Relaxed structures from a DFT study of an O vacancy near the interface of HfO2/SiO2 on Si(001)

They can include metastable forms and reference structures, such as a clean host or a free molecule. Learned potentials proposed many of the starting structures, and made any amorphous part.

A reaction's end (H5Hf33O129Si122, charge +1), relaxed in r2SCAN:
289
Lattice="10.8885 0 0 0 10.8885 0 1.0762 -0.3654 37.9438" pbc="T T T"
O 2.865 2.735 0.108
O 8.332 8.113 0.168
Si 4.042 3.861 0.281
Si 9.467 9.278 0.258
Si 1.601 1.743 0.406
Si 2.012 7.06 0.381
Si 4.113 9.392 0.409
Si 7.212 6.978 0.488
Si 7.521 1.806 0.557
Si 9.191 3.586 0.592
Si 0.25 8.159 1.539
Si 2.835 0.058 1.602
Si 5.684 2.785 1.643
Si 8.49 0.027 1.707
Si 3.039 5.468 1.715
Si 5.644 8.202 1.734
Si 0.113 2.773 1.842
Si 8.32 5.391 1.787
Si 4.281 1.383 2.969
Si 9.795 6.8 2.993
Si 1.542 9.539 2.994
Si 7.044 9.578 3.042
Si 1.572 4.163 3.066
Si 4.357 6.809 3.123
Si 9.796 1.3 3.184
Si 6.939 4.107 3.15
Si 5.64 0.032 4.38
Si 2.94 2.743 4.372
Si 8.362 2.71 4.434
Si 0.226 5.495 4.437
Si 2.925 8.194 4.381
Si 8.415 8.172 4.366
Si 5.659 5.471 4.529
Si 0.268 10.844 4.489
Si 1.62 1.377 5.787
Si 6.995 1.367 5.779
Si 4.264 4.085 5.799
Si 9.746 4.095 5.773
Si 1.583 6.849 5.78
Si 7.071 6.84 5.803
Si 4.298 9.546 5.762
Si 9.748 9.503 5.793
Si 8.375 0 7.115
Si 0.227 2.732 7.133
Si 5.65 2.733 7.137
Si 2.924 5.475 7.135
Si 5.675 8.194 7.138
Si 2.964 0.021 7.16
Si 8.406 5.453 7.163
Si 0.219 8.163 7.162
Si 4.33 1.381 8.525
Si 9.731 1.363 8.48
Si 1.577 4.117 8.495
Si 7.013 4.085 8.5
Si 4.309 6.812 8.497
Si 9.759 6.81 8.539
Si 1.585 9.53 8.502
Si 7.042 9.548 8.508
Si 11.071 -0.021 9.836
Si 2.971 2.785 9.841
Si 5.709 0.027 9.874
Si 8.36 2.708 9.857
Si 5.665 5.447 9.868
Si 11.113 5.445 9.89
Si 2.965 8.183 9.863
Si 8.384 8.178 9.884
Si 1.579 1.379 11.081
Si 9.697 4.085 11.202
Si 1.599 6.822 11.226
Si 7.008 6.815 11.233
Si 4.369 9.54 11.207
Si 7.043 1.358 11.297
Si 4.335 4.104 11.28
Si 9.722 9.536 11.277
Si 2.982 0.088 12.418
Si 11.074 2.653 12.438
Si 2.98 5.513 12.61
Si 8.359 5.46 12.591
Si 5.7 8.185 12.64
Si 11.125 8.173 12.594
Si 8.345 -0.04 12.71
Si 5.694 2.728 12.671
Si 1.541 4.039 13.714
Si 1.687 9.604 13.765
Si 9.807 1.32 13.941
Si 4.296 1.313 13.952
Si 7.036 4.114 14.047
Si 9.754 6.812 13.956
Si 4.273 6.916 14.05
Si 7.02 9.48 14.175
Si 2.631 2.519 15.073
Si 10.961 5.176 15.093
Si 0.58 0.181 15.185
Si 8.759 2.964 15.206
Si 3.301 8.763 15.233
Si 5.869 5.767 15.314
Si 5.11 10.397 15.26
Si 8.257 7.839 15.484
O 1.584 1.391 15.641
O 9.871 4.078 15.717
O 7.074 6.761 15.8
H 0.869 5.791 16.18
O 3.035 3.363 16.411
O 8.227 2.183 16.549
O 11.227 10.245 16.597
H 5.379 -0.062 16.664
O 5.11 5.412 16.721
O 2.511 8.629 16.707
O 8.928 8.081 16.986
Si 1.311 9.345 17.548
O 6.489 3.556 17.882
Si 7.869 2.723 18.023
Si 2.6 3.383 17.962
O 10.062 5.897 18.022
Si 5.316 4.643 18.109
O 1.078 3.96 18.165
Si 9.817 7.488 18.21
O 11.248 8.241 18.261
O 2.719 1.887 18.55
O 9.216 3.475 18.584
O 3.838 4.205 18.649
Si 10.509 4.49 18.7
O 2.004 10.235 18.723
O 7.423 1.522 18.992
O 5.951 5.558 19.296
Si 2.081 0.764 19.493
O 9.05 7.687 19.668
O 11.445 1.282 19.796
O 6.639 10.058 19.963
Si 7.525 0.518 20.23
O 10.701 4.766 20.288
O 9.124 0.196 20.364
Si 6.293 5.192 20.827
O 2.894 0.647 20.89
Si 10.372 1.018 20.937
O 7.745 4.605 21.226
Si 9.2 7.963 21.252
Hf 5.941 8.792 21.277
O 5.181 4.143 21.42
O 6.229 6.661 21.525
O 7.113 1.164 21.651
O 3.165 5.787 21.662
O 10.277 9.017 21.654
O 9.917 2.384 21.77
Hf 9.658 4.422 21.849
O 4.067 8.274 21.868
O 7.801 8.484 22.008
O 2.711 3.201 22.203
Si 3.798 4.393 22.183
O 9.39 6.582 22.175
O 1.464 7.706 22.188
O 11.089 0.352 22.251
Si 2.945 7.221 22.367
O 5.397 10.256 22.564
Hf 3.025 1.081 22.803
Hf 11.538 9.298 23.13
Hf 7.502 6.623 23.288
O 2.546 9.998 23.278
Hf 6.508 0.865 23.509
O 4.808 1.955 23.538
Hf 10.359 1.582 23.797
O 1.486 1.88 23.842
O 3.769 4.632 23.841
O 6.368 5.019 23.801
O 8.365 2.058 23.989
O 8.786 4.891 23.966
O 3.293 7.246 24.037
O 5.824 7.628 24.036
Hf 4.403 9.211 24.105
Hf 1.809 3.883 24.178
Hf 10.336 6.176 24.61
O 10.556 -0.205 24.67
O 11.387 7.957 24.681
O 8.614 7.502 24.75
O 6.169 10.174 24.89
Hf 7.389 3.637 24.989
Hf 4.978 5.956 24.991
O 3.665 0.355 25.063
O 1.301 5.564 25.244
O 10.879 3.118 25.393
O 6.501 1.704 25.501
Hf 4.466 2.205 25.723
H 10.159 3.692 25.701
O 2.623 3.05 25.913
O 5.506 4.028 25.936
Hf 2.098 7.346 25.994
O 3.682 8.768 26.018
O 6.648 6.277 26.308
O 3.658 6.013 26.486
O 9.785 6.005 26.503
O 8.574 9.794 26.494
Hf 6.792 -0.233 26.744
Hf 10.498 10.432 26.746
O 1.444 0.752 26.813
Hf 8.255 7.603 26.756
O 7.979 3.772 26.858
O 1.264 9.131 26.87
Hf 3.008 10.458 26.917
O 9.925 1.441 27.095
O 4.644 0.924 27.35
Hf 0.983 2.647 27.326
O 6.479 8.829 27.538
Hf 6.488 4.931 27.888
O 1.87 6.885 28.042
O 9.95 7.945 27.964
O 7.233 1.169 28.157
O 10.384 3.925 28.153
Hf 8.843 2.511 28.375
O 2.259 3.801 28.365
O 4.89 3.697 28.471
Hf 3.359 5.506 28.508
O 8.025 6.178 28.499
Hf 9.961 5.88 28.707
O 5.206 6.416 28.813
O 10.604 10.339 28.846
O 2.752 9.722 28.874
Hf 11.688 8.534 28.969
Hf 5.584 1.909 29.211
O 0.964 1.866 29.332
O 7.288 3.499 29.394
Hf 5.756 8.355 29.39
O 5.4 10.496 29.633
O 3.728 1.522 29.909
O 11.027 6.961 30.087
O 9.291 1.897 30.242
Hf 2.38 2.996 30.258
O 2.903 5.138 30.393
O 7.37 8.202 30.361
Hf 3.602 10.374 30.526
Hf 10.887 0.486 30.581
O 9.542 4.68 30.705
O 4.399 8.488 30.882
O 0.892 9.379 30.876
O 5.843 2.531 31.231
Hf 7.925 3.279 31.4
O 1.929 0.883 31.594
O 1.045 3.7 31.656
Si 10.567 4.526 31.941
Si 7.695 8.412 31.934
O 3.505 3.407 32.083
O 7.055 4.952 32.064
O 9.157 7.854 32.195
Hf 11.147 7.89 32.153
O 9.862 0.096 32.251
O 2.386 7.238 32.26
O 7.445 9.965 32.288
Si 4.834 2.614 32.521
Hf 2.509 5.216 32.487
O 7.803 1.717 32.589
O 11.229 5.836 32.6
O 3.191 9.856 32.678
O 6.482 7.606 32.752
Si 8.389 0.257 32.908
O 4.251 1.126 32.856
O 4.706 5.962 32.946
Si 2.733 0.495 32.988
O 9.732 3.621 33.036
Hf 4.045 7.975 32.978
Si 6.36 5.953 33.098
O 5.447 3.324 33.847
O 11.173 8.743 33.926
O 1.913 0.794 34.305
O 2.42 5.224 34.432
O 8.243 0.082 34.525
O 7.173 5.849 34.501
Si 9.967 3.455 34.712
O 3.399 7.636 34.816
O 11.495 2.898 35.033
O 8.767 2.525 35.218
O 9.239 7.484 35.225
O 3.477 2.557 35.299
O 9.627 4.932 35.255
Si 1.944 1.976 35.435
Si 5.106 2.808 35.382
Si 10.731 8.162 35.367
O 6.186 1.573 35.512
Si 8.473 6.075 35.472
Si 2.423 6.477 35.46
Si 7.801 1.254 35.554
O 11.802 7.003 35.717
O 5.437 3.819 36.612
O 10.793 9.245 36.599
O 1.856 1.29 36.895
O 2.851 5.905 36.912
O 8.168 0.797 37.044
O 7.86 6 36.968
H 5.838 9.596 37.139
H 10.742 3.636 37.198
O 4.109 7.889 37.869

A reaction's end (H5Hf33O129Si122, charge +1), relaxed in r2SCAN:
289
Lattice="10.8885 0 0 0 10.8885 0 1.0762 -0.3654 37.9438" pbc="T T T"
O 2.856 2.73 0.109
O 8.322 8.109 0.171
Si 4.035 3.856 0.275
Si 9.461 9.27 0.259
Si 1.594 1.738 0.407
Si 2.004 7.051 0.376
Si 4.103 9.385 0.404
Si 7.203 6.973 0.49
Si 7.513 1.802 0.561
Si 9.184 3.582 0.593
Si 0.244 8.152 1.539
Si 2.829 0.053 1.6
Si 5.676 2.783 1.643
Si 8.485 0.022 1.706
Si 3.033 5.464 1.712
Si 5.636 8.199 1.733
Si 0.106 2.771 1.843
Si 8.313 5.388 1.788
Si 4.274 1.379 2.966
Si 9.788 6.796 2.993
Si 1.535 9.535 2.992
Si 7.037 9.575 3.041
Si 1.566 4.16 3.064
Si 4.349 6.806 3.121
Si 9.79 1.298 3.184
Si 6.931 4.105 3.151
Si 5.634 0.031 4.378
Si 2.934 2.74 4.37
Si 8.355 2.708 4.433
Si 0.221 5.493 4.436
Si 2.919 8.192 4.379
Si 8.409 8.17 4.364
Si 5.652 5.47 4.528
Si 0.263 10.842 4.487
Si 1.613 1.375 5.785
Si 6.988 1.365 5.777
Si 4.258 4.084 5.797
Si 9.74 4.093 5.771
Si 1.576 6.848 5.779
Si 7.064 6.839 5.801
Si 4.292 9.545 5.759
Si 9.742 9.502 5.791
Si 8.369 0 7.112
Si 0.222 2.732 7.131
Si 5.645 2.734 7.135
Si 2.919 5.475 7.133
Si 5.669 8.194 7.136
Si 2.959 0.021 7.157
Si 8.401 5.453 7.161
Si 0.213 8.163 7.16
Si 4.325 1.382 8.521
Si 9.725 1.364 8.477
Si 1.571 4.118 8.493
Si 7.008 4.085 8.498
Si 4.303 6.811 8.494
Si 9.753 6.811 8.536
Si 1.579 9.531 8.499
Si 7.037 9.549 8.505
Si 11.065 -0.019 9.831
Si 2.967 2.787 9.837
Si 5.704 0.029 9.87
Si 8.356 2.711 9.855
Si 5.661 5.45 9.865
Si 11.107 5.448 9.887
Si 2.96 8.183 9.86
Si 8.378 8.18 9.882
Si 1.575 1.381 11.073
Si 9.692 4.091 11.2
Si 1.593 6.825 11.224
Si 7.002 6.818 11.233
Si 4.366 9.539 11.202
Si 7.038 1.36 11.293
Si 4.331 4.106 11.276
Si 9.716 9.539 11.274
Si 2.979 0.087 12.407
Si 11.073 2.659 12.428
Si 2.977 5.517 12.606
Si 8.354 5.467 12.593
Si 5.695 8.189 12.641
Si 11.12 8.179 12.592
Si 8.34 -0.037 12.708
Si 5.691 2.731 12.667
Si 1.541 4.04 13.708
Si 1.682 9.612 13.759
Si 4.293 1.309 13.939
Si 9.805 1.328 13.929
Si 7.029 4.119 14.047
Si 9.749 6.822 13.958
Si 4.263 6.922 14.049
Si 7.016 9.485 14.178
Si 2.636 2.517 15.062
Si 10.963 5.184 15.08
Si 0.575 0.193 15.176
Si 8.762 2.972 15.195
Si 3.288 8.769 15.233
Si 5.861 5.773 15.312
Si 5.101 10.4 15.259
Si 8.253 7.846 15.493
O 1.583 1.399 15.642
O 9.873 4.087 15.707
O 7.07 6.764 15.792
H 0.876 5.801 16.162
O 3.081 3.359 16.39
O 8.243 2.186 16.54
O 11.202 10.249 16.579
H 5.368 -0.051 16.661
O 5.108 5.434 16.727
O 2.49 8.638 16.705
O 8.9 8.077 17.011
Si 1.284 9.355 17.539
Si 2.637 3.387 17.937
O 6.542 3.607 17.863
Si 7.902 2.745 18.011
O 10.077 5.899 18.002
O 1.117 3.98 18.113
Si 5.347 4.665 18.109
Si 9.808 7.481 18.219
O 11.224 8.256 18.266
O 2.711 1.889 18.521
O 9.267 3.471 18.563
O 3.878 4.188 18.647
Si 10.551 4.492 18.658
O 1.962 10.254 18.711
O 7.436 1.565 18.992
O 5.974 5.586 19.296
Si 2.074 0.78 19.48
O 9.056 7.629 19.699
O 0.576 1.325 19.85
O 6.647 10.109 19.933
Si 7.53 0.565 20.233
O 10.775 4.771 20.244
O 9.13 0.258 20.395
O 2.941 0.638 20.839
Si 6.384 5.229 20.815
Si 10.385 1.055 20.99
O 7.845 4.637 21.156
Hf 5.927 8.839 21.228
Si 9.205 7.948 21.275
O 5.297 4.184 21.456
O 6.281 6.703 21.511
O 7.086 1.194 21.648
O 3.219 5.791 21.647
O 10.308 8.975 21.654
Hf 9.751 4.455 21.806
O 4.085 8.268 21.786
O 9.981 2.426 21.852
O 7.811 8.56 21.991
O 2.822 3.209 22.159
Si 3.886 4.416 22.168
O 1.5 7.704 22.171
O 11.06 0.318 22.274
O 9.353 6.579 22.275
Si 2.985 7.226 22.348
O 5.399 10.256 22.561
Hf 3.136 1.084 22.735
Hf 0.703 9.302 23.111
O 2.6 10.008 23.237
Hf 7.447 6.83 23.317
Hf 6.563 0.831 23.523
O 4.881 1.952 23.567
O 1.583 1.839 23.704
O 3.873 4.647 23.819
Hf 10.423 1.528 23.897
O 6.674 5.091 23.891
O 8.386 1.867 24.044
O 3.331 7.271 24.019
Hf 1.838 3.854 24.113
O 5.811 7.661 24.074
Hf 4.385 9.251 24.142
O 9.11 4.469 24.183
H 9.857 3.918 24.629
Hf 10.419 6.204 24.624
O 11.447 7.957 24.673
O 10.657 10.623 24.706
O 8.647 7.44 24.792
O 6.199 10.148 24.894
Hf 5.034 5.912 25.019
O 3.694 0.328 25.078
Hf 7.415 3.514 25.074
O 10.969 3.082 25.215
O 1.361 5.556 25.256
O 6.51 1.661 25.557
Hf 4.47 2.177 25.727
O 2.659 3.058 25.859
O 5.524 4.005 25.883
Hf 2.137 7.343 26.003
O 3.691 8.781 26.045
O 6.646 6.292 26.383
O 3.718 6.031 26.484
O 9.849 6.063 26.541
O 8.607 9.763 26.499
Hf 6.83 -0.25 26.756
O 1.455 0.786 26.834
Hf 8.291 7.579 26.819
Hf 10.518 10.439 26.784
O 7.952 3.754 26.918
O 1.269 9.131 26.892
O 9.914 1.466 27.029
Hf 3.004 10.469 26.954
Hf 0.925 2.715 27.165
O 4.646 0.915 27.369
O 6.494 8.835 27.571
Hf 6.505 4.945 27.947
O 1.897 6.883 28.038
O 9.947 7.954 28.049
O 7.254 1.144 28.176
O 10.375 3.924 28.156
O 2.233 3.793 28.301
Hf 8.869 2.496 28.401
O 4.898 3.694 28.451
Hf 3.362 5.476 28.501
O 8.055 6.167 28.539
Hf 9.996 5.863 28.738
O 5.203 6.41 28.855
O 2.763 9.722 28.898
O 10.611 10.348 28.856
Hf 11.704 8.524 28.991
Hf 5.586 1.891 29.213
O 0.903 1.882 29.325
O 7.295 3.478 29.413
Hf 5.745 8.357 29.408
O 5.405 10.514 29.667
O 3.711 1.526 29.89
O 11.085 6.928 30.107
Hf 2.334 2.98 30.203
O 9.269 1.882 30.274
O 2.873 5.119 30.367
O 7.361 8.194 30.369
Hf 10.886 0.492 30.593
Hf 3.607 10.39 30.551
O 9.542 4.669 30.712
O 4.398 8.5 30.904
O 11.762 9.369 30.887
O 5.837 2.512 31.231
Hf 7.919 3.258 31.419
O 1.92 0.867 31.592
O 1.04 3.686 31.656
Si 10.564 4.511 31.949
Si 7.698 8.398 31.941
O 3.491 3.393 32.054
O 7.051 4.94 32.068
O 9.16 7.831 32.186
Hf 11.151 7.871 32.161
O 9.866 0.103 32.272
O 2.385 7.218 32.255
O 7.457 9.949 32.299
Si 4.813 2.602 32.507
Hf 2.504 5.192 32.477
O 7.786 1.702 32.613
O 11.225 5.817 32.616
O 3.168 9.842 32.695
O 4.231 1.11 32.839
O 6.485 7.594 32.759
Si 8.391 0.246 32.923
O 4.703 5.952 32.942
Si 2.711 0.483 32.993
O 9.724 3.604 33.042
Hf 4.035 7.961 32.983
Si 6.355 5.941 33.099
O 5.424 3.309 33.837
O 11.169 8.729 33.932
O 1.892 0.789 34.307
O 2.418 5.207 34.424
O 8.24 0.067 34.54
O 7.162 5.834 34.507
Si 9.956 3.445 34.718
O 3.386 7.621 34.82
O 11.484 2.893 35.042
O 8.758 2.514 35.227
O 9.229 7.473 35.227
O 3.465 2.542 35.299
O 9.615 4.922 35.259
Si 1.931 1.969 35.44
Si 5.094 2.796 35.375
Si 10.725 8.145 35.37
O 6.176 1.564 35.508
Si 8.462 6.065 35.475
Si 2.412 6.456 35.456
Si 7.79 1.243 35.559
O 11.79 6.979 35.715
O 5.427 3.809 36.605
O 10.792 9.23 36.6
O 1.845 1.282 36.899
O 2.843 5.891 36.911
O 7.85 5.994 36.972
O 8.149 0.792 37.052
H 5.827 9.589 37.134
H 10.735 3.634 37.2
O 4.1 7.881 37.865

A reaction's end (H5Hf33O129Si122, charge +1), relaxed in r2SCAN:
289
Lattice="10.8885 0 0 0 10.8885 0 1.0762 -0.3654 37.9438" pbc="T T T"
O 2.851 2.73 0.113
O 8.316 8.11 0.173
Si 4.028 3.856 0.28
Si 9.456 9.27 0.261
Si 1.588 1.737 0.408
Si 1.999 7.052 0.373
Si 4.098 9.387 0.409
Si 7.197 6.974 0.491
Si 7.506 1.803 0.562
Si 9.177 3.582 0.596
Si 0.238 8.151 1.54
Si 2.822 0.053 1.604
Si 5.669 2.783 1.647
Si 8.478 0.022 1.709
Si 3.025 5.464 1.714
Si 5.629 8.198 1.737
Si 0.099 2.769 1.845
Si 8.305 5.388 1.791
Si 4.267 1.379 2.971
Si 9.781 6.796 2.996
Si 1.528 9.534 2.996
Si 7.03 9.575 3.044
Si 1.558 4.16 3.068
Si 4.341 6.805 3.124
Si 9.782 1.297 3.188
Si 6.924 4.105 3.155
Si 5.626 0.03 4.383
Si 2.926 2.74 4.375
Si 8.348 2.708 4.439
Si 0.213 5.493 4.44
Si 2.911 8.191 4.384
Si 8.401 8.169 4.369
Si 5.644 5.469 4.533
Si 0.254 10.84 4.492
Si 1.605 1.374 5.79
Si 6.98 1.365 5.784
Si 4.25 4.083 5.803
Si 9.732 4.093 5.777
Si 1.568 6.847 5.785
Si 7.056 6.838 5.806
Si 4.284 9.544 5.765
Si 9.733 9.501 5.797
Si 8.361 -0.001 7.119
Si 0.214 2.73 7.137
Si 5.636 2.732 7.142
Si 2.91 5.474 7.139
Si 5.661 8.193 7.143
Si 2.95 0.02 7.164
Si 8.392 5.452 7.167
Si 0.205 8.162 7.167
Si 4.315 1.381 8.531
Si 9.716 1.362 8.484
Si 1.563 4.116 8.5
Si 7 4.084 8.505
Si 4.295 6.81 8.501
Si 9.745 6.809 8.544
Si 1.57 9.53 8.507
Si 7.028 9.548 8.513
Si 11.057 -0.018 9.841
Si 2.956 2.785 9.848
Si 5.694 0.027 9.879
Si 8.348 2.708 9.863
Si 5.65 5.447 9.873
Si 11.099 5.445 9.895
Si 2.951 8.181 9.868
Si 8.369 8.179 9.89
Si 1.563 1.382 11.09
Si 9.686 4.085 11.209
Si 1.586 6.821 11.232
Si 6.992 6.815 11.238
Si 4.354 9.539 11.211
Si 7.028 1.36 11.302
Si 4.321 4.104 11.287
Si 9.707 9.54 11.282
Si 2.968 0.088 12.422
Si 11.063 2.658 12.452
Si 2.967 5.512 12.621
Si 8.344 5.46 12.595
Si 5.683 8.184 12.645
Si 11.112 8.176 12.595
Si 8.332 -0.035 12.716
Si 5.68 2.729 12.68
Si 1.532 4.04 13.735
Si 1.672 9.607 13.769
Si 4.28 1.312 13.957
Si 9.788 1.328 13.954
Si 9.739 6.816 13.954
Si 7.022 4.117 14.056
Si 4.26 6.917 14.06
Si 7.003 9.484 14.175
Si 2.621 2.513 15.093
Si 10.947 5.188 15.099
Si 0.561 0.183 15.188
Si 8.745 2.977 15.223
Si 3.284 8.766 15.238
Si 5.859 5.769 15.325
Si 5.094 10.398 15.265
Si 8.242 7.846 15.477
O 1.57 1.386 15.657
O 9.857 4.093 15.727
O 7.064 6.766 15.808
H 0.848 5.813 16.187
O 3.048 3.336 16.437
O 8.218 2.212 16.576
O 11.198 10.239 16.595
H 5.365 -0.062 16.67
O 5.108 5.406 16.734
O 2.49 8.633 16.712
O 8.921 8.101 16.974
Si 1.29 9.352 17.548
O 6.511 3.594 17.943
Si 2.604 3.388 17.985
O 10.038 5.92 18.04
Si 7.885 2.749 18.058
Si 5.321 4.669 18.138
O 1.087 3.991 18.157
Si 9.791 7.513 18.209
O 11.236 8.246 18.283
O 2.689 1.902 18.604
O 9.248 3.484 18.609
O 3.845 4.208 18.671
Si 10.524 4.518 18.709
O 1.972 10.247 18.721
O 7.442 1.539 19.017
O 5.933 5.615 19.312
Si 2.063 0.756 19.527
O 9.019 7.753 19.659
O 11.444 1.267 19.893
O 6.635 10.07 19.969
Si 7.523 0.526 20.247
O 10.761 4.822 20.287
O 9.117 0.191 20.4
Si 6.375 5.227 20.815
O 2.905 0.577 20.897
Si 10.341 1.028 21.014
O 7.816 4.585 21.134
H 1.154 7.566 21.227
Si 9.211 8.004 21.246
Hf 5.992 8.835 21.328
O 5.289 4.172 21.446
O 6.375 6.702 21.525
O 3.225 5.732 21.618
O 4.106 8.224 21.621
O 10.472 8.876 21.596
O 7.1 1.147 21.674
O 9.953 2.42 21.828
Hf 9.703 4.447 21.843
O 9.353 6.596 22.122
O 1.566 7.64 22.096
O 7.888 8.607 22.061
O 2.843 3.14 22.176
Si 3.888 4.357 22.187
O 10.931 0.297 22.338
Si 3.116 7.177 22.298
O 5.307 10.297 22.595
Hf 3.154 1.03 22.787
Hf 11.503 9.374 23.234
Hf 7.573 6.652 23.325
O 2.538 9.916 23.276
Hf 6.558 0.859 23.553
O 4.889 1.978 23.595
O 1.566 1.79 23.704
O 3.813 4.646 23.827
O 6.448 5.038 23.817
Hf 10.393 1.631 23.929
O 8.837 4.88 23.937
O 3.337 7.279 23.944
O 8.374 2.029 23.997
O 5.843 7.655 24.007
Hf 1.829 3.808 24.144
Hf 4.425 9.243 24.193
O 11.435 7.861 24.607
O 10.617 -0.235 24.723
Hf 10.381 6.045 24.706
O 8.69 7.477 24.791
O 6.211 10.162 24.905
O 3.699 0.316 25.045
Hf 7.466 3.632 25.017
Hf 5.026 5.945 24.982
O 10.998 3.084 25.275
O 1.376 5.512 25.288
O 6.565 1.687 25.555
Hf 4.523 2.208 25.739
O 2.692 3.014 25.872
O 5.548 4.026 25.915
Hf 2.11 7.32 26
O 3.677 8.755 26.044
O 6.669 6.285 26.313
O 3.699 6.033 26.465
O 8.584 9.794 26.518
O 9.811 6.012 26.589
Hf 6.801 -0.224 26.785
O 1.443 0.776 26.843
Hf 8.275 7.605 26.793
O 1.244 9.126 26.85
Hf 10.492 10.446 26.811
O 7.973 3.78 26.9
Hf 2.991 10.471 26.929
O 9.904 1.472 27.043
Hf 0.921 2.712 27.174
O 4.672 0.88 27.342
O 6.483 8.826 27.554
Hf 6.493 4.93 27.901
O 1.885 6.889 28.029
O 9.941 7.961 28.02
O 7.25 1.154 28.202
O 10.377 3.931 28.195
O 2.234 3.794 28.299
Hf 8.86 2.522 28.394
O 4.89 3.672 28.438
Hf 3.353 5.48 28.483
O 8.01 6.19 28.527
Hf 9.945 5.866 28.758
O 5.195 6.402 28.818
O 2.746 9.717 28.865
O 10.6 10.346 28.869
Hf 11.693 8.522 28.98
Hf 5.581 1.895 29.224
O 0.908 1.878 29.332
O 7.285 3.499 29.405
Hf 5.742 8.341 29.394
O 5.389 10.496 29.649
O 3.705 1.516 29.881
O 11.06 6.946 30.102
Hf 2.335 2.986 30.2
O 9.268 1.902 30.271
O 2.877 5.13 30.357
O 7.354 8.201 30.367
Hf 3.586 10.373 30.527
Hf 10.883 0.503 30.596
O 9.525 4.69 30.723
O 4.38 8.484 30.88
O 0.893 9.376 30.879
O 5.832 2.52 31.232
Hf 7.914 3.267 31.412
O 1.92 0.874 31.594
O 1.035 3.703 31.643
Si 7.691 8.41 31.938
O 3.489 3.401 32.048
Si 10.559 4.522 31.95
O 7.047 4.946 32.069
O 9.156 7.85 32.184
Hf 11.148 7.886 32.158
O 9.859 0.107 32.271
O 2.379 7.228 32.253
O 7.447 9.961 32.295
Si 4.81 2.614 32.511
Hf 2.501 5.203 32.467
O 7.784 1.713 32.611
O 11.22 5.831 32.612
O 3.182 9.852 32.682
O 6.479 7.603 32.757
Si 8.384 0.255 32.921
O 4.234 1.126 32.854
O 4.7 5.959 32.936
Si 2.719 0.49 32.989
O 9.727 3.61 33.043
Hf 4.035 7.967 32.975
Si 6.352 5.949 33.098
O 5.419 3.325 33.841
O 11.166 8.738 33.931
O 1.898 0.788 34.306
O 2.417 5.214 34.415
O 8.234 0.074 34.538
O 7.16 5.844 34.505
Si 9.956 3.449 34.718
O 3.387 7.627 34.812
O 11.483 2.893 35.042
O 8.757 2.518 35.227
O 9.229 7.477 35.226
O 3.462 2.549 35.303
O 9.614 4.926 35.259
Si 1.931 1.968 35.439
Si 5.09 2.805 35.377
Si 2.413 6.462 35.449
Si 10.723 8.151 35.368
O 6.173 1.574 35.506
Si 8.461 6.069 35.474
Si 7.786 1.25 35.558
O 11.792 6.985 35.709
O 5.422 3.813 36.611
O 10.789 9.231 36.602
O 1.843 1.28 36.898
O 2.842 5.896 36.905
O 7.848 5.996 36.971
O 8.143 0.797 37.051
H 5.824 9.592 37.14
H 10.728 3.634 37.203
O 4.094 7.884 37.868
